Relaxed structures: I4/mmm In(110) on Pnma BaI2(100)

10 cells of In(110) on 2 of BaI2(100), with [2-2-1] along [010]; the film is strained by +1.7% and +0.7% in the plane and −2.1% along its normal. The learned potential PET-MAD placed the film on the substrate, for up to three pairs of terminations. DFT then relaxed up to 6 Å on each side of the interface, with the rest of the substrate held and the rest of the film rigid, and the same atoms of each slab alone.

The interface (Ba20I40In50), relaxed in r2SCAN+rVV10:
110
Lattice="10.5702 0 0 0 10.6961 0 0 0 46.08" pbc="T T F"
I 1.314 3.275 6.642
I 6.599 3.275 6.642
I 1.319 9.797 6.929
I 6.604 9.797 6.929
Ba 3.964 1.342 8.121
Ba 9.249 1.342 8.121
Ba 1.319 6.674 8.473
Ba 6.604 6.674 8.473
I 3.966 4.678 9.29
I 9.251 4.678 9.29
I 3.97 8.885 10.169
I 9.255 8.885 10.169
I 1.318 1.715 10.738
I 6.604 1.715 10.738
I 1.321 6.096 11.842
I 6.606 6.096 11.842
Ba 3.964 4.068 12.807
Ba 9.249 4.068 12.807
Ba 1.321 9.416 12.775
Ba 6.606 9.416 12.775
I 3.964 0.748 13.739
I 9.249 0.748 13.739
I 3.964 7.145 14.777
I 9.249 7.145 14.777
I 1.321 3.551 15.252
I 6.606 3.551 15.252
I 1.321 9.948 16.29
I 6.606 9.948 16.29
Ba 1.321 6.629 17.222
Ba 6.606 6.629 17.222
Ba 3.964 1.28 17.254
Ba 9.249 1.28 17.254
I 3.964 4.6 18.187
I 9.249 4.6 18.187
I 3.964 8.899 19.224
I 9.249 8.899 19.224
I 1.321 1.797 19.7
I 6.606 1.797 19.7
I 1.321 6.096 20.737
I 6.606 6.096 20.737
Ba 3.964 4.068 21.702
Ba 9.249 4.068 21.702
Ba 1.321 9.416 21.67
Ba 6.606 9.416 21.67
I 3.964 0.748 22.635
I 9.249 0.748 22.635
I 3.98 7.159 23.625
I 9.221 7.167 23.628
I 1.318 3.531 24.171
I 6.594 3.55 24.204
I 1.335 10.043 25.139
I 6.593 10.053 25.242
Ba 9.282 1.247 26.143
Ba 3.937 1.277 26.14
Ba 1.308 6.63 26.053
Ba 6.59 6.639 26.174
I 3.915 4.526 27.194
I 9.251 4.522 27.162
I 3.88 8.523 27.628
I 9.322 8.602 27.625
In 1.118 1.479 29.877
In 4.211 0.591 30.129
In 8.459 1.759 30.182
In 5.698 3.296 30.189
In 6.474 6.412 30.181
In 6.919 9.652 30.231
In 1.882 4.512 30.315
In 9.507 5.416 30.455
In 2.862 7.395 30.451
In 10.55 8.388 30.628
In 2.073 10.146 32.284
In 4.389 5.391 32.414
In 3.196 2.483 32.47
In 10.493 2.984 32.521
In 4.923 8.636 32.487
In 7.494 4.191 32.605
In 8.137 7.516 32.625
In 9.379 10.577 32.555
In 6.247 1.072 32.692
In 0.967 6.265 32.911
In 0.981 0.979 34.922
In 8.38 2.048 34.922
In 5.209 3.118 34.922
In 2.038 4.187 34.922
In 9.437 5.257 34.922
In 6.266 6.327 34.922
In 3.095 7.396 34.922
In 10.494 8.466 34.922
In 7.323 9.535 34.922
In 4.152 10.605 34.922
In 6.267 0.973 37.208
In 3.096 2.043 37.208
In 10.495 3.112 37.208
In 7.324 4.182 37.208
In 4.153 5.252 37.208
In 0.982 6.321 37.208
In 8.381 7.391 37.208
In 5.21 8.46 37.208
In 2.039 9.53 37.208
In 9.438 10.6 37.208
In 0.982 0.977 39.495
In 8.381 2.047 39.495
In 5.21 3.116 39.495
In 2.039 4.186 39.495
In 9.438 5.256 39.495
In 6.267 6.325 39.495
In 3.096 7.395 39.495
In 10.495 8.464 39.495
In 7.324 9.534 39.495
In 4.153 10.604 39.495

The strained slab of I4/mmm In(110) alone (In50), relaxed in r2SCAN+rVV10:
50
Lattice="10.5702 0 0 0 10.6961 0 0 0 22.4" pbc="T T F"
In 0.939 1.016 6.512
In 8.339 2.079 6.514
In 5.16 3.142 6.512
In 1.989 4.221 6.514
In 9.387 5.287 6.517
In 6.214 6.344 6.513
In 3.044 7.425 6.508
In 10.444 8.498 6.511
In 7.277 9.553 6.51
In 4.106 10.633 6.507
In 6.234 0.997 8.868
In 3.063 2.072 8.876
In 10.459 3.145 8.876
In 7.281 4.207 8.875
In 4.109 5.284 8.874
In 0.94 6.36 8.874
In 8.337 7.42 8.875
In 5.168 8.489 8.871
In 2.002 9.564 8.87
In 9.403 10.63 8.871
In 0.962 0.999 11.215
In 8.361 2.068 11.215
In 5.19 3.138 11.215
In 2.019 4.207 11.215
In 9.418 5.277 11.215
In 6.247 6.347 11.215
In 3.076 7.416 11.215
In 10.475 8.486 11.215
In 7.304 9.556 11.215
In 4.133 10.625 11.215
In 6.248 0.993 13.502
In 3.077 2.063 13.502
In 10.476 3.133 13.502
In 7.305 4.202 13.502
In 4.134 5.272 13.502
In 0.963 6.341 13.502
In 8.362 7.411 13.502
In 5.191 8.481 13.502
In 2.02 9.55 13.502
In 9.419 10.62 13.502
In 0.963 0.997 15.789
In 8.363 2.067 15.789
In 5.191 3.137 15.789
In 2.021 4.206 15.789
In 9.42 5.276 15.789
In 6.249 6.345 15.789
In 3.077 7.415 15.789
In 10.477 8.485 15.789
In 7.306 9.554 15.789
In 4.134 10.624 15.789

The interface (Ba20I40In50), relaxed in r2SCAN+rVV10:
110
Lattice="10.5702 0 0 0 10.6961 0 0 0 48" pbc="T T F"
I 3.967 7.319 7.08
I 9.253 7.319 7.08
I 1.327 10.52 7.982
I 6.612 10.52 7.982
Ba 1.323 7.028 9.159
Ba 6.608 7.028 9.159
Ba 3.968 1.18 9.59
Ba 9.253 1.18 9.59
I 3.965 4.558 10.033
I 9.25 4.558 10.033
I 3.965 8.873 11.267
I 9.25 8.873 11.267
I 1.325 1.843 11.875
I 6.61 1.843 11.875
I 1.321 6.096 12.756
I 6.606 6.096 12.756
Ba 3.964 4.068 13.721
Ba 9.249 4.068 13.721
Ba 1.321 9.416 13.689
Ba 6.606 9.416 13.689
I 3.964 0.748 14.654
I 9.249 0.748 14.654
I 3.964 7.145 15.691
I 9.249 7.145 15.691
I 1.321 3.551 16.167
I 6.606 3.551 16.167
I 1.321 9.948 17.204
I 6.606 9.948 17.204
Ba 1.321 6.629 18.137
Ba 6.606 6.629 18.137
Ba 3.964 1.28 18.169
Ba 9.249 1.28 18.169
I 3.964 4.6 19.102
I 9.249 4.6 19.102
I 3.964 8.899 20.139
I 9.249 8.899 20.139
I 1.321 1.797 20.615
I 6.606 1.797 20.615
I 1.321 6.096 21.652
I 6.606 6.096 21.652
Ba 3.964 4.068 22.617
Ba 9.249 4.068 22.617
Ba 1.321 9.416 22.585
Ba 6.606 9.416 22.585
I 3.964 0.748 23.55
I 9.249 0.748 23.55
I 3.997 7.168 24.495
I 9.225 7.174 24.492
I 1.327 3.565 25.026
I 6.606 3.575 25.015
I 1.331 9.908 26.178
I 6.611 9.878 26.28
Ba 1.33 6.597 26.83
Ba 9.266 1.635 26.944
Ba 6.613 6.522 26.943
Ba 3.978 1.614 26.994
I 3.898 4.974 28.227
I 9.33 4.995 28.226
I 6.657 2.108 28.977
I 1.305 1.787 29.056
In 2.866 9.295 31.611
In 1.553 6.301 31.693
In 5.947 7.988 31.666
In 10.197 10.057 31.714
In 5.085 4.754 31.768
In 9.036 7.104 31.815
In 7.094 0.314 31.902
In 4.085 1.638 31.854
In 0.747 3.278 31.94
In 8.219 4.05 31.88
In 1.782 0.761 33.956
In 9.281 1.697 33.951
In 3.885 7.017 33.978
In 6.174 2.691 34.138
In 2.981 3.918 34.129
In 7.017 6.039 34.206
In 0.845 8.267 34.169
In 8.187 9.133 34.226
In 4.928 10.128 34.174
In 10.277 5.157 34.277
In 7.151 0.693 36.465
In 3.979 1.763 36.465
In 0.808 2.832 36.465
In 8.208 3.902 36.465
In 5.037 4.972 36.465
In 1.865 6.041 36.465
In 9.265 7.111 36.465
In 6.094 8.181 36.465
In 2.922 9.25 36.465
In 10.322 10.32 36.465
In 1.867 0.688 38.751
In 9.266 1.758 38.751
In 6.095 2.827 38.751
In 2.924 3.897 38.751
In 10.323 4.966 38.751
In 7.152 6.036 38.751
In 3.981 7.105 38.751
In 0.809 8.175 38.751
In 8.209 9.245 38.751
In 5.038 10.314 38.751
In 7.152 0.692 41.038
In 3.981 1.761 41.038
In 0.81 2.831 41.038
In 8.209 3.901 41.038
In 5.038 4.97 41.038
In 1.867 6.04 41.038
In 9.266 7.11 41.038
In 6.095 8.179 41.038
In 2.924 9.249 41.038
In 10.323 10.318 41.038
